Relaxed structures from a DFT study of interstitial Li at the inversion domain boundary of the type IDB* on (10-10) in AlN (P63mc)

They can include metastable forms and reference structures, such as a clean host or a free molecule. Learned potentials proposed many of the starting structures, and made any amorphous part.

A guest at one site (Al168LiN168, charge +1), relaxed in r2SCAN:
337
Lattice="9.3213 0 0 0 9.9579 0 0 0 37.7299" pbc="T T T"
N 3.106 3.043 0.866
N 6.213 3.043 0.866
N 9.32 3.043 0.866
Al 3.106 4.942 0.871
Al 6.213 4.942 0.871
Al 9.32 4.942 0.871
N 3.106 8.022 0.867
N 6.213 8.022 0.867
N 9.32 8.022 0.867
Al 3.106 9.921 0.872
Al 6.213 9.921 0.871
Al 9.32 9.921 0.871
N 1.553 0.553 1.762
N 4.66 0.553 1.762
N 7.767 0.553 1.762
Al 1.553 2.452 1.765
Al 4.66 2.452 1.765
Al 7.767 2.452 1.765
N 1.553 5.532 1.762
N 4.66 5.532 1.762
N 7.767 5.532 1.762
Al 1.553 7.431 1.765
Al 4.66 7.431 1.765
Al 7.767 7.431 1.765
N 1.553 3.041 3.556
N 4.66 3.041 3.556
N 7.767 3.041 3.556
Al 1.553 4.942 3.559
Al 4.66 4.942 3.559
Al 7.767 4.942 3.559
N 1.553 8.02 3.556
N 4.66 8.02 3.556
N 7.767 8.02 3.556
Al 1.553 9.921 3.559
Al 4.66 9.921 3.559
Al 7.767 9.921 3.559
Al -0.001 2.448 4.447
Al 3.106 2.448 4.447
Al 6.213 2.448 4.447
Al -0.001 7.427 4.447
Al 3.106 7.427 4.447
Al 6.213 7.427 4.447
N -0.001 0.551 4.452
N 3.106 0.551 4.452
N 6.213 0.551 4.452
N -0.001 5.53 4.452
N 3.106 5.53 4.452
N 6.213 5.53 4.452
N -0.001 3.046 6.243
N 3.106 3.046 6.243
N 6.213 3.046 6.243
N -0.001 8.025 6.243
N 3.106 8.025 6.243
N 6.213 8.025 6.243
Al -0.001 4.936 6.251
Al 3.106 4.936 6.251
Al 6.213 4.936 6.251
Al -0.001 9.915 6.251
Al 3.106 9.915 6.251
Al 6.213 9.915 6.251
N 1.553 0.539 7.115
N 4.66 0.539 7.115
N 7.767 0.539 7.115
Al 1.553 2.46 7.109
Al 4.66 2.46 7.109
Al 7.767 2.46 7.109
N 1.553 5.518 7.115
N 4.66 5.518 7.115
N 7.767 5.518 7.115
Al 1.553 7.438 7.109
Al 4.66 7.438 7.109
Al 7.767 7.438 7.109
Al 1.553 0.636 8.992
Al 4.66 0.636 8.992
Al 7.767 0.636 8.992
N 1.553 2.556 8.991
N 4.66 2.556 8.991
N 7.767 2.556 8.991
Al 1.553 5.615 8.992
Al 4.66 5.615 8.992
Al 7.767 5.615 8.992
N 1.553 7.535 8.991
N 4.66 7.535 8.991
N 7.767 7.535 8.991
Al 3.106 3.139 9.849
Al 6.213 3.139 9.849
Al 9.32 3.139 9.849
Al 3.106 8.118 9.849
Al 6.213 8.118 9.849
Al 9.32 8.118 9.849
N 3.106 0.05 9.863
N 6.213 0.05 9.863
N 9.32 0.05 9.863
N 3.106 5.029 9.864
N 6.213 5.029 9.864
N 9.32 5.029 9.864
Al 3.106 0.649 11.653
Al 6.213 0.65 11.652
Al 9.32 0.65 11.652
N 3.106 2.546 11.655
N 6.213 2.546 11.655
N 9.32 2.547 11.655
Al 3.106 5.628 11.653
Al 6.213 5.628 11.653
Al 9.32 5.628 11.653
N 3.106 7.525 11.655
N 6.213 7.525 11.655
N 9.32 7.525 11.655
N 1.552 0.057 12.549
N 4.66 0.057 12.549
N 7.767 0.057 12.548
Al 1.552 3.135 12.541
Al 4.659 3.135 12.541
Al 7.766 3.135 12.541
Al 1.552 8.114 12.541
Al 4.659 8.114 12.541
Al 7.766 8.114 12.54
N 1.552 5.036 12.551
N 4.659 5.036 12.551
N 7.767 5.036 12.551
Al 1.552 0.648 14.334
Al 4.66 0.648 14.334
Al 7.766 0.648 14.332
N 1.552 2.547 14.345
N 4.659 2.547 14.345
N 7.766 2.547 14.345
Al 1.552 5.627 14.336
Al 4.659 5.627 14.336
Al 7.766 5.627 14.336
N 1.552 7.526 14.345
N 4.659 7.526 14.345
N 7.766 7.525 14.343
N 3.106 0.058 15.238
N 6.214 0.058 15.237
N 9.318 0.058 15.237
Al 3.105 3.137 15.23
Al 6.212 3.138 15.23
Al 9.32 3.138 15.23
N 3.106 5.037 15.242
N 6.213 5.037 15.241
N 9.32 5.037 15.241
Al 3.106 8.116 15.229
Al 6.213 8.116 15.228
Al 9.319 8.116 15.228
Al 3.105 0.648 17.018
Al 6.216 0.65 17.017
Al 9.316 0.65 17.017
N 3.105 2.548 17.036
N 6.211 2.55 17.036
N 9.32 2.55 17.036
Al 3.105 5.628 17.024
Al 6.213 5.628 17.024
Al 9.319 5.628 17.024
N 3.105 7.528 17.035
N 6.214 7.527 17.033
N 9.318 7.527 17.033
N 1.548 0.059 17.92
N 4.663 0.059 17.92
N 7.766 0.061 17.933
Al 1.553 3.141 17.919
Al 4.657 3.141 17.919
Al 7.766 3.142 17.916
N 1.552 5.038 17.933
N 4.658 5.038 17.933
N 7.766 5.041 17.933
Al 1.549 8.117 17.914
Al 4.661 8.117 17.914
Al 7.766 8.119 17.919
Al 1.539 0.654 19.692
Al 4.671 0.654 19.692
Al 7.766 0.653 19.715
N 1.554 2.553 19.732
N 4.656 2.553 19.732
N 7.766 2.553 19.72
Al 1.548 5.628 19.714
Al 4.662 5.628 19.714
Al 7.766 5.637 19.713
N 1.546 7.526 19.721
N 4.664 7.526 19.721
N 7.766 7.537 19.727
N 3.105 0.042 20.561
N 0.002 0.069 20.627
N 6.208 0.069 20.627
Al 3.105 3.142 20.619
Al 6.218 3.149 20.602
Al 9.313 3.149 20.602
N 3.105 5.042 20.633
N 6.214 5.047 20.626
N 9.318 5.047 20.626
Al 3.105 8.1 20.587
Al 6.212 8.126 20.611
Al 9.319 8.126 20.611
Al 3.105 0.57 22.304
Al 6.212 0.66 22.413
Al 9.319 0.66 22.413
N 3.105 2.529 22.449
N 6.223 2.562 22.407
N 9.308 2.562 22.407
Al 3.105 5.656 22.409
Al 6.22 5.653 22.407
Al 9.311 5.653 22.407
N 3.105 7.559 22.411
N 6.211 7.551 22.419
N 9.32 7.551 22.419
N 1.572 0.089 23.329
N 4.637 0.089 23.329
N 7.765 0.073 23.323
Al 1.5 3.203 23.272
Al 4.71 3.203 23.272
Al 7.765 3.156 23.302
N 1.55 5.072 23.314
N 4.66 5.072 23.314
N 7.766 5.051 23.311
Al 1.549 8.131 23.31
Al 4.66 8.131 23.31
Al 7.765 8.131 23.313
Li 3.105 1.728 24.194
Al 7.765 0.658 25.12
N 1.582 2.521 25.087
N 4.627 2.521 25.087
N 7.765 2.547 25.1
Al 7.765 5.624 25.115
Al 1.549 5.652 25.123
Al 4.66 5.652 25.123
N 1.547 7.543 25.11
N 4.663 7.543 25.11
N 7.765 7.512 25.107
Al 1.47 0.58 25.176
Al 4.739 0.58 25.176
N 6.253 0.049 26.014
N 9.278 0.048 26.014
N 3.105 0.088 25.966
Al 0.005 3.128 25.976
Al 6.205 3.128 25.976
Al 3.105 3.183 26.041
N 0.004 5.045 25.977
N 6.205 5.044 25.976
N 3.105 5.074 25.995
Al 3.105 8.107 25.986
Al 6.228 8.083 26.001
Al 9.303 8.083 26.001
N 0.002 3.023 27.847
N 6.208 3.022 27.847
N 3.105 3.046 27.881
Al -0.001 4.946 27.872
Al 6.211 4.945 27.872
Al 3.105 4.974 27.897
N 3.105 8.013 27.855
N 6.215 7.997 27.869
N 9.316 7.997 27.869
Al 3.105 9.931 27.877
Al 6.222 9.914 27.901
Al 9.31 9.913 27.901
N 1.551 0.556 28.732
N 4.659 0.556 28.732
N 7.766 0.555 28.749
Al 1.547 2.447 28.742
Al 4.663 2.447 28.742
Al 7.766 2.446 28.73
N 1.547 5.539 28.739
N 4.664 5.539 28.739
N 7.766 5.525 28.731
Al 1.552 7.427 28.741
Al 4.659 7.427 28.741
Al 7.766 7.412 28.747
N 1.55 3.039 30.526
N 4.661 3.039 30.526
N 7.766 3.038 30.52
Al 1.55 4.936 30.547
Al 4.661 4.937 30.547
Al 7.766 4.934 30.543
N 1.553 8.02 30.527
N 4.658 8.02 30.527
N 7.766 8.016 30.53
Al 1.553 9.916 30.546
Al 4.658 9.916 30.546
Al 7.766 9.914 30.554
N 0 0.551 31.425
N 3.105 0.553 31.422
N 6.211 0.551 31.425
Al 3.105 2.453 31.432
Al 6.214 2.451 31.432
Al 9.318 2.451 31.432
N 3.105 5.53 31.422
N 6.214 5.529 31.423
N 9.318 5.529 31.423
Al 3.105 7.431 31.434
Al 6.212 7.43 31.435
Al 9.32 7.43 31.435
N 3.106 3.042 33.216
N 6.213 3.041 33.216
N 9.319 3.041 33.216
Al 3.106 4.941 33.228
Al 6.213 4.941 33.228
Al 9.319 4.941 33.228
N 3.106 8.021 33.217
N 6.212 8.02 33.218
N 9.32 8.02 33.218
Al -0.001 9.919 33.23
Al 3.106 9.92 33.228
Al 6.212 9.919 33.23
N 1.552 0.553 34.113
N 4.659 0.553 34.113
N 7.766 0.552 34.113
Al 1.552 2.453 34.121
Al 4.659 2.453 34.121
Al 7.766 2.452 34.122
N 1.552 5.531 34.112
N 4.659 5.531 34.112
N 7.766 5.532 34.113
Al 1.552 7.431 34.122
Al 4.659 7.431 34.122
Al 7.766 7.431 34.122
N 1.552 3.043 35.906
N 4.659 3.043 35.906
N 7.767 3.043 35.907
Al 1.552 4.942 35.914
Al 4.659 4.942 35.914
Al 7.766 4.942 35.915
N 1.552 8.022 35.907
N 4.659 8.022 35.907
N 7.767 8.022 35.907
Al 1.552 9.921 35.915
Al 4.659 9.921 35.915
Al 7.766 9.921 35.915
N 3.106 0.553 36.803
N 6.213 0.553 36.802
N 9.32 0.553 36.802
Al 3.106 2.453 36.809
Al 6.213 2.453 36.809
Al 9.32 2.453 36.809
N 3.106 5.532 36.802
N 6.213 5.532 36.802
N 9.32 5.532 36.802
Al 3.106 7.432 36.809
Al 6.213 7.432 36.809
Al 9.32 7.432 36.809

A guest at one site (Al168LiN168, charge +1), relaxed in r2SCAN:
337
Lattice="9.3213 0 0 0 9.9579 0 0 0 37.7299" pbc="T T T"
N 6.214 3.044 0.845
Al 3.109 4.939 0.849
Al 6.214 4.946 0.843
Al 9.319 4.939 0.849
Al 3.112 9.916 0.84
Al 9.316 9.916 0.84
N 0 3.038 0.864
N 3.106 3.038 0.864
N 0.001 8.018 0.862
N 3.106 8.018 0.862
N 6.214 8.024 0.865
Al 6.214 9.92 0.856
N 1.553 0.544 1.742
Al 1.553 2.444 1.745
Al 4.67 2.45 1.725
Al 7.758 2.45 1.725
Al 1.553 7.412 1.736
Al 4.66 7.435 1.747
Al 7.768 7.435 1.747
N 4.656 0.552 1.768
N 7.772 0.552 1.768
N 1.553 5.516 1.76
N 4.662 5.537 1.753
N 7.766 5.537 1.753
N 4.7 3.062 3.522
N 7.728 3.062 3.522
Al 1.553 4.938 3.546
Al 4.677 4.965 3.536
Al 7.751 4.965 3.536
N 1.553 7.991 3.55
Al 1.553 9.863 3.484
N 1.553 3.019 3.573
N 4.653 8.023 3.559
N 7.775 8.023 3.559
Al 4.653 9.922 3.556
Al 7.775 9.922 3.556
Al 6.214 2.444 4.442
Al 3.188 2.524 4.392
Al 9.24 2.524 4.392
N 3.111 5.51 4.449
N 9.317 5.51 4.449
Al 3.11 7.408 4.443
Al 6.214 7.435 4.447
Al 9.318 7.408 4.443
N 6.214 0.548 4.458
N 0.03 0.571 4.473
N 3.077 0.571 4.473
N 6.214 5.54 4.456
Li 1.553 1.335 5.352
N 0.013 3.028 6.228
N 3.094 3.028 6.228
N 6.214 3.037 6.236
N 0 7.994 6.249
N 3.107 7.994 6.249
N 6.214 8.018 6.246
Al 3.115 4.933 6.252
Al 6.214 4.929 6.254
Al 9.313 4.933 6.252
Al 3.154 9.861 6.302
Al 6.214 9.906 6.262
Al 9.274 9.861 6.302
N 4.673 0.534 7.132
N 7.755 0.534 7.132
N 1.553 0.579 7.09
Al 4.662 2.454 7.121
Al 7.766 2.454 7.121
N 1.553 5.476 7.13
N 4.661 5.5 7.123
N 7.767 5.5 7.123
Al 1.553 7.403 7.124
Al 4.67 7.416 7.125
Al 7.758 7.416 7.125
Al 1.553 2.588 7.225
Al 1.553 0.639 9.005
Al 4.665 0.637 9.021
Al 7.763 0.637 9.021
N 1.553 2.564 9.046
N 4.657 2.558 8.993
N 7.771 2.558 8.993
Al 1.553 5.611 9.027
Al 4.662 5.609 9.016
Al 7.766 5.609 9.016
N 1.553 7.53 8.989
N 4.661 7.53 8.993
N 7.767 7.53 8.993
N 0.003 0.049 9.861
N 3.103 0.049 9.861
N 6.214 0.048 9.876
Al 3.121 3.144 9.898
Al 6.214 3.139 9.872
Al 9.307 3.144 9.898
N 3.109 5.029 9.877
N 6.214 5.026 9.873
N 9.319 5.029 9.877
Al 3.108 8.114 9.869
Al 6.214 8.114 9.871
Al 9.32 8.114 9.869
Al 0 0.644 11.679
Al 3.106 0.644 11.679
Al 6.214 0.647 11.683
N 3.11 2.542 11.673
N 6.214 2.544 11.661
N 9.318 2.542 11.673
Al 3.108 5.63 11.685
Al 6.214 5.626 11.681
Al 9.32 5.63 11.685
N 0 7.526 11.659
N 3.107 7.526 11.659
N 6.214 7.523 11.66
N 1.553 0.054 12.557
N 4.66 0.053 12.558
N 7.768 0.053 12.558
Al 1.553 3.132 12.574
Al 4.664 3.132 12.575
Al 7.764 3.132 12.575
N 1.553 5.033 12.56
N 4.661 5.033 12.561
N 7.767 5.033 12.561
Al 1.553 8.112 12.567
Al 4.661 8.111 12.567
Al 7.767 8.111 12.567
Al 1.553 0.643 14.364
Al 4.66 0.643 14.364
Al 7.768 0.643 14.364
N 1.553 2.543 14.356
N 4.662 2.542 14.356
N 7.766 2.542 14.356
Al 1.553 5.623 14.365
Al 4.661 5.623 14.365
Al 7.767 5.623 14.365
N 1.553 7.522 14.351
N 4.66 7.522 14.352
N 7.768 7.522 14.352
N 0 0.053 15.248
N 3.107 0.053 15.248
N 6.214 0.053 15.248
N 0 5.032 15.249
N 3.107 5.032 15.249
Al -0.001 3.132 15.26
Al 3.107 3.132 15.26
Al 6.214 3.132 15.261
N 6.214 5.032 15.25
Al 0 8.111 15.257
Al 3.107 8.111 15.257
Al 6.214 8.111 15.257
N 0 2.542 17.044
N 3.107 2.542 17.044
N 6.214 2.542 17.045
N 0 7.521 17.042
N 3.107 7.521 17.042
N 6.214 7.522 17.042
Al 0 0.643 17.05
Al 3.107 0.643 17.05
Al 6.214 0.643 17.05
Al 0 5.622 17.051
Al 3.107 5.622 17.051
Al 6.214 5.622 17.052
N 1.553 0.053 17.939
N 4.66 0.053 17.938
N 7.768 0.053 17.938
Al 1.553 3.133 17.946
Al 4.66 3.133 17.946
Al 7.768 3.133 17.946
N 1.553 5.032 17.939
N 4.66 5.032 17.939
N 7.768 5.032 17.939
Al 1.553 8.112 17.945
Al 4.66 8.111 17.945
Al 7.768 8.111 17.945
Al 1.553 0.644 19.738
Al 4.66 0.644 19.738
Al 7.768 0.644 19.738
N 1.553 2.543 19.733
N 4.66 2.543 19.734
N 7.768 2.543 19.734
Al 1.553 5.623 19.738
Al 4.66 5.623 19.738
Al 7.768 5.623 19.738
N 1.553 7.522 19.733
N 4.66 7.522 19.733
N 7.768 7.522 19.733
N 0 0.054 20.628
N 3.107 0.054 20.628
N 6.214 0.054 20.628
Al 0 3.134 20.632
Al 3.107 3.134 20.632
Al 6.214 3.134 20.632
N 0 5.033 20.629
N 3.107 5.033 20.629
N 6.214 5.033 20.629
Al 0 8.113 20.631
Al 3.107 8.113 20.631
Al 6.214 8.113 20.631
Al 0 0.645 22.426
Al 3.107 0.645 22.426
Al 6.214 0.645 22.426
N 0 2.545 22.423
N 3.107 2.545 22.423
N 6.214 2.545 22.423
Al 0 5.624 22.426
Al 3.107 5.624 22.426
Al 6.214 5.624 22.426
N 0 7.524 22.423
N 3.107 7.524 22.423
N 6.214 7.524 22.423
N 1.553 0.057 23.318
N 4.66 0.057 23.318
N 7.768 0.057 23.318
Al 1.553 3.139 23.314
Al 4.66 3.139 23.314
Al 7.768 3.139 23.314
N 1.553 5.036 23.318
N 4.66 5.036 23.318
N 7.768 5.036 23.318
Al 1.553 8.118 23.314
Al 4.66 8.118 23.314
Al 7.768 8.118 23.314
Al 1.553 0.652 25.117
Al 4.66 0.652 25.117
Al 7.768 0.652 25.117
N 1.553 2.542 25.11
N 4.66 2.542 25.11
N 7.768 2.542 25.11
Al 1.553 5.631 25.118
Al 4.66 5.631 25.118
Al 7.768 5.631 25.118
N 1.553 7.521 25.11
N 4.66 7.521 25.11
N 7.768 7.521 25.11
N 0 0.07 25.982
N 3.107 0.07 25.982
N 6.214 0.07 25.982
Al 0 3.128 25.975
Al 3.107 3.128 25.975
Al 6.214 3.128 25.975
N 0 5.049 25.982
N 3.107 5.049 25.982
N 6.214 5.049 25.982
Al 0 8.107 25.975
Al 3.107 8.107 25.975
Al 6.214 8.107 25.975
N 0 3.033 27.858
N 3.107 3.033 27.858
N 6.214 3.033 27.858
Al 0 4.953 27.858
Al 3.107 4.953 27.858
Al 6.214 4.953 27.858
N 0 8.012 27.858
N 3.107 8.012 27.858
N 6.214 8.012 27.858
Al 0 9.932 27.858
Al 3.107 9.932 27.858
Al 6.214 9.932 27.858
N 1.553 0.56 28.73
N 4.66 0.56 28.73
N 7.768 0.56 28.73
Al 1.553 2.45 28.715
Al 4.66 2.45 28.716
Al 7.768 2.45 28.716
N 1.553 5.539 28.73
N 4.66 5.539 28.73
N 7.768 5.539 28.73
Al 1.553 7.429 28.716
Al 4.66 7.429 28.716
Al 7.768 7.429 28.716
N 1.553 3.043 30.521
N 4.66 3.043 30.521
N 7.768 3.043 30.521
Al 1.553 4.94 30.519
Al 4.66 4.94 30.52
Al 7.768 4.94 30.52
N 1.553 8.022 30.522
N 4.66 8.022 30.522
N 7.768 8.022 30.522
Al 1.553 9.919 30.52
Al 4.66 9.919 30.519
Al 7.768 9.919 30.519
N 0 0.554 31.417
N 3.107 0.554 31.417
N 6.214 0.554 31.417
Al 0 2.455 31.407
Al 3.107 2.455 31.407
Al 6.214 2.455 31.407
N 0 5.533 31.417
N 3.107 5.533 31.417
N 6.214 5.533 31.417
Al 0 7.434 31.408
Al 3.107 7.434 31.408
Al 6.214 7.434 31.408
N 0 3.043 33.21
N 3.106 3.043 33.21
N 6.214 3.044 33.211
Al 0 4.943 33.202
Al 3.107 4.943 33.202
Al 6.214 4.943 33.202
N 0 8.022 33.212
N 3.107 8.022 33.212
N 6.214 8.022 33.211
Al 0 9.921 33.202
Al 3.107 9.921 33.202
Al 6.214 9.921 33.201
N 1.553 0.554 34.107
N 4.661 0.554 34.107
N 7.767 0.554 34.107
Al 1.553 2.453 34.096
Al 4.66 2.453 34.094
Al 7.768 2.453 34.094
N 1.553 5.532 34.107
N 4.66 5.533 34.106
N 7.768 5.533 34.106
Al 1.553 7.432 34.096
Al 4.661 7.432 34.096
Al 7.767 7.432 34.096
N 1.553 3.042 35.901
N 4.659 3.043 35.899
N 7.769 3.043 35.899
Al 1.553 4.941 35.889
Al 4.66 4.943 35.888
Al 7.768 4.943 35.888
N 1.553 8.021 35.902
N 4.66 8.022 35.902
N 7.768 8.022 35.902
Al 1.553 9.92 35.888
Al 4.662 9.92 35.889
Al 7.766 9.92 35.889
N 3.108 0.553 36.795
N 6.214 0.552 36.802
N 9.32 0.553 36.795
Al 0 2.452 36.783
Al 3.106 2.452 36.783
Al 6.214 2.452 36.774
N 0 5.53 36.798
N 3.107 5.53 36.798
N 6.214 5.534 36.794
Al -0.001 7.429 36.784
Al 3.108 7.429 36.784
Al 6.214 7.433 36.786

A guest at one site (Al168LiN168, charge +1), relaxed in r2SCAN:
337
Lattice="9.3213 0 0 0 9.9579 0 0 0 37.7299" pbc="T T T"
N 0 3.045 0.862
N 3.107 3.045 0.862
N 6.214 3.045 0.862
Al 0 4.945 0.852
Al 3.107 4.945 0.852
Al 6.214 4.945 0.852
N 0 8.025 0.861
N 3.107 8.025 0.861
N 6.214 8.024 0.862
Al 0 9.924 0.854
Al 3.107 9.924 0.854
Al 6.214 9.924 0.853
Al 1.553 2.455 1.747
Al 4.661 2.455 1.746
Al 7.767 2.455 1.746
Al 1.553 7.434 1.746
Al 4.66 7.434 1.745
Al 7.769 7.434 1.745
N 1.553 0.556 1.759
N 4.661 0.556 1.759
N 7.767 0.556 1.759
N 1.553 5.535 1.758
N 4.66 5.535 1.757
N 7.768 5.535 1.757
Al 1.553 4.946 3.541
Al 4.66 4.945 3.54
Al 7.768 4.945 3.54
N 4.659 8.024 3.55
N 7.769 8.024 3.55
Al 1.554 9.926 3.542
Al 4.662 9.924 3.542
Al 7.766 9.924 3.542
N 1.554 3.045 3.553
N 4.662 3.044 3.552
N 7.766 3.044 3.552
N 1.554 8.026 3.552
N 3.109 0.555 4.448
N 9.319 0.555 4.448
Al 6.214 2.449 4.432
Al 3.109 2.452 4.428
Al 9.319 2.452 4.428
N 0.001 5.535 4.448
N 3.106 5.535 4.448
N 6.214 5.532 4.445
Al 0.001 7.432 4.428
Al 3.106 7.432 4.428
Al 6.214 7.429 4.421
N 6.214 0.553 4.454
N 6.214 3.041 6.243
N 3.112 3.055 6.236
N 9.316 3.055 6.236
Al 0 4.943 6.234
Al 3.107 4.943 6.234
Al 6.214 4.928 6.228
N 0 8.03 6.243
N 3.108 8.03 6.243
N 6.214 8.029 6.225
Al 3.112 9.921 6.233
Al 6.214 9.92 6.244
Al 9.317 9.921 6.233
N 4.657 0.539 7.128
N 7.772 0.539 7.128
N 1.554 0.562 7.094
Al 1.554 2.49 7.078
Al 4.659 2.462 7.102
Al 7.769 2.462 7.102
N 1.554 5.529 7.12
N 4.664 5.513 7.105
N 7.765 5.513 7.105
Al 1.554 7.447 7.097
Al 4.67 7.43 7.074
Al 7.758 7.43 7.074
Al 1.554 0.7 8.933
Al 4.654 0.645 8.998
Al 7.775 0.645 8.998
N 1.554 2.591 8.98
N 4.654 2.561 8.998
N 7.775 2.561 8.998
Al 1.554 5.623 8.988
Al 4.677 5.599 8.973
Al 7.752 5.6 8.973
N 4.702 7.523 8.96
N 7.727 7.523 8.96
N 1.554 7.562 9.009
Al 3.188 8.055 9.798
Al 9.241 8.055 9.798
N 0.031 0.038 9.887
N 3.076 0.038 9.887
N 6.214 0.064 9.874
Al 6.214 3.141 9.86
Al 3.109 3.169 9.852
Al 9.32 3.169 9.852
N 6.214 5.029 9.868
N 3.112 5.06 9.864
N 9.317 5.06 9.864
Al 6.214 8.133 9.854
Li 1.554 9.203 10.781
N 0.021 7.564 11.645
N 3.086 7.563 11.645
Al 3.159 0.72 11.703
Al 6.215 0.673 11.673
Al 9.27 0.72 11.702
N 3.109 2.589 11.66
N 6.214 2.567 11.663
N 9.32 2.589 11.66
Al 3.109 5.648 11.665
Al 6.214 5.647 11.661
Al 9.32 5.648 11.665
N 6.214 7.548 11.652
N 1.554 0.046 12.526
N 4.672 0.078 12.567
N 7.757 0.078 12.567
Al 1.554 3.173 12.566
Al 4.669 3.17 12.568
Al 7.76 3.17 12.568
N 1.554 5.075 12.563
N 4.66 5.067 12.556
N 7.768 5.068 12.555
Al 4.661 8.134 12.562
Al 7.768 8.135 12.562
Al 1.554 8.043 12.67
N 1.554 2.558 14.341
N 4.662 2.564 14.349
N 7.766 2.564 14.349
N 4.657 7.543 14.348
N 7.772 7.543 14.348
Al 1.554 0.658 14.356
Al 4.667 0.665 14.373
Al 7.762 0.665 14.373
Al 1.554 5.616 14.388
Al 4.661 5.642 14.364
Al 7.768 5.642 14.364
N 1.554 7.516 14.414
N 0.002 0.069 15.242
N 3.105 0.069 15.242
N 6.214 5.052 15.247
N 6.214 0.068 15.254
Al 3.11 3.143 15.261
Al 9.318 3.143 15.261
Al 6.214 3.153 15.262
N 3.113 5.042 15.254
N 9.316 5.041 15.254
Al 3.12 8.128 15.283
Al 6.214 8.127 15.26
Al 9.309 8.128 15.283
N 0 2.553 17.041
N 3.107 2.553 17.041
N 6.214 2.556 17.041
N 6.214 7.534 17.042
Al 0.002 0.656 17.056
Al 3.106 0.656 17.056
Al 6.214 0.657 17.059
Al 3.11 5.632 17.061
Al 6.214 5.634 17.056
Al 9.319 5.632 17.061
N 3.111 7.532 17.054
N 9.317 7.532 17.054
N 1.554 0.062 17.938
N 4.66 0.064 17.939
N 7.769 0.064 17.939
N 1.554 5.043 17.94
N 4.662 5.042 17.941
N 7.766 5.042 17.941
Al 1.554 3.143 17.951
Al 4.661 3.143 17.951
Al 7.767 3.143 17.951
Al 1.554 8.121 17.957
Al 4.664 8.123 17.957
Al 7.764 8.123 17.957
Al 1.554 0.651 19.744
Al 4.66 0.652 19.745
Al 7.768 0.652 19.745
N 1.554 2.551 19.732
N 4.661 2.551 19.733
N 7.768 2.551 19.733
Al 1.554 5.63 19.746
Al 4.661 5.63 19.746
Al 7.767 5.63 19.746
N 1.554 7.529 19.737
N 4.662 7.53 19.737
N 7.766 7.53 19.737
N 0 0.06 20.629
N 3.107 0.06 20.629
N 6.214 0.061 20.629
Al 0 3.14 20.638
Al 3.107 3.14 20.638
Al 6.214 3.14 20.639
N 0 5.039 20.63
N 3.107 5.039 20.63
N 6.214 5.039 20.631
Al 0 8.119 20.64
Al 3.107 8.119 20.641
Al 6.214 8.119 20.642
Al 0 0.648 22.433
Al 3.107 0.648 22.433
Al 6.214 0.648 22.433
N 0 2.548 22.423
N 3.107 2.548 22.423
N 6.214 2.548 22.424
Al 0 5.626 22.434
Al 3.107 5.626 22.434
Al 6.214 5.626 22.434
N 0 7.527 22.425
N 3.107 7.527 22.425
N 6.214 7.527 22.426
N 1.554 0.058 23.319
N 4.661 0.059 23.319
N 7.768 0.059 23.319
Al 1.554 3.141 23.321
Al 4.661 3.141 23.321
Al 7.768 3.14 23.321
N 1.554 5.037 23.32
N 4.661 5.037 23.32
N 7.768 5.037 23.32
Al 1.554 8.119 23.322
Al 4.661 8.12 23.322
Al 7.768 8.12 23.323
Al 1.554 0.651 25.125
Al 4.661 0.651 25.125
Al 7.768 0.651 25.125
N 1.554 2.54 25.11
N 4.661 2.54 25.111
N 7.768 2.54 25.111
Al 1.554 5.63 25.126
Al 4.661 5.629 25.126
Al 7.768 5.629 25.126
N 1.554 7.519 25.111
N 4.661 7.519 25.111
N 7.768 7.519 25.111
N 0 0.067 25.983
N 3.107 0.067 25.983
N 6.214 0.067 25.983
Al 0 3.126 25.982
Al 3.107 3.126 25.982
Al 6.214 3.126 25.982
N 0 5.046 25.983
N 3.107 5.046 25.983
N 6.214 5.046 25.983
Al 0 8.105 25.983
Al 3.107 8.105 25.983
Al 6.214 8.105 25.983
N 0 3.029 27.859
N 3.107 3.029 27.859
N 6.214 3.029 27.859
Al 0 4.949 27.866
Al 3.107 4.949 27.866
Al 6.214 4.949 27.866
N 0 8.008 27.859
N 3.107 8.008 27.859
N 6.214 8.008 27.859
Al 0 9.928 27.866
Al 3.107 9.928 27.866
Al 6.214 9.928 27.866
N 1.554 0.557 28.732
N 4.661 0.557 28.732
N 7.768 0.557 28.732
Al 1.554 2.446 28.723
Al 4.661 2.447 28.723
Al 7.768 2.446 28.723
N 1.554 5.536 28.731
N 4.661 5.536 28.731
N 7.768 5.536 28.732
Al 1.554 7.425 28.723
Al 4.661 7.426 28.723
Al 7.768 7.425 28.723
N 1.554 3.041 30.523
N 4.661 3.041 30.523
N 7.768 3.041 30.523
Al 1.554 4.938 30.527
Al 4.661 4.938 30.527
Al 7.768 4.938 30.527
N 1.554 8.02 30.523
N 4.661 8.019 30.523
N 7.768 8.02 30.523
Al 1.554 9.917 30.527
Al 4.661 9.916 30.527
Al 7.768 9.917 30.527
N 0 0.552 31.418
N 3.107 0.552 31.418
N 6.214 0.552 31.418
Al 0 2.453 31.415
Al 3.107 2.453 31.415
Al 6.214 2.453 31.415
N 0 5.531 31.418
N 3.107 5.531 31.418
N 6.214 5.531 31.418
Al 0 7.432 31.415
Al 3.107 7.432 31.415
Al 6.214 7.432 31.415
N 0 3.043 33.212
N 3.107 3.043 33.212
N 6.214 3.043 33.212
Al 0 4.942 33.209
Al 3.107 4.942 33.209
Al 6.214 4.942 33.209
N 0 8.022 33.212
N 3.107 8.022 33.212
N 6.214 8.022 33.212
Al 0 9.921 33.209
Al 3.107 9.921 33.209
Al 6.214 9.921 33.209
N 1.553 0.554 34.108
N 4.661 0.554 34.108
N 7.768 0.554 34.108
Al 1.554 2.454 34.103
Al 4.661 2.454 34.103
Al 7.768 2.454 34.103
N 1.553 5.533 34.108
N 4.661 5.533 34.108
N 7.768 5.533 34.108
Al 1.554 7.433 34.103
Al 4.661 7.433 34.103
Al 7.768 7.433 34.103
N 1.553 3.045 35.902
N 4.66 3.045 35.902
N 7.768 3.045 35.902
Al 1.553 4.944 35.895
Al 4.661 4.944 35.895
Al 7.768 4.944 35.895
N 1.553 8.024 35.902
N 4.661 8.023 35.902
N 7.768 8.024 35.902
Al 1.553 9.923 35.896
Al 4.661 9.923 35.896
Al 7.768 9.923 35.896
N 0 0.555 36.798
N 3.107 0.555 36.798
N 6.214 0.555 36.798
Al 0 2.455 36.79
Al 3.107 2.455 36.79
Al 6.214 2.455 36.79
N 0 5.534 36.798
N 3.107 5.534 36.798
N 6.214 5.534 36.798
Al 0 7.434 36.79
Al 3.107 7.434 36.79
Al 6.214 7.434 36.79
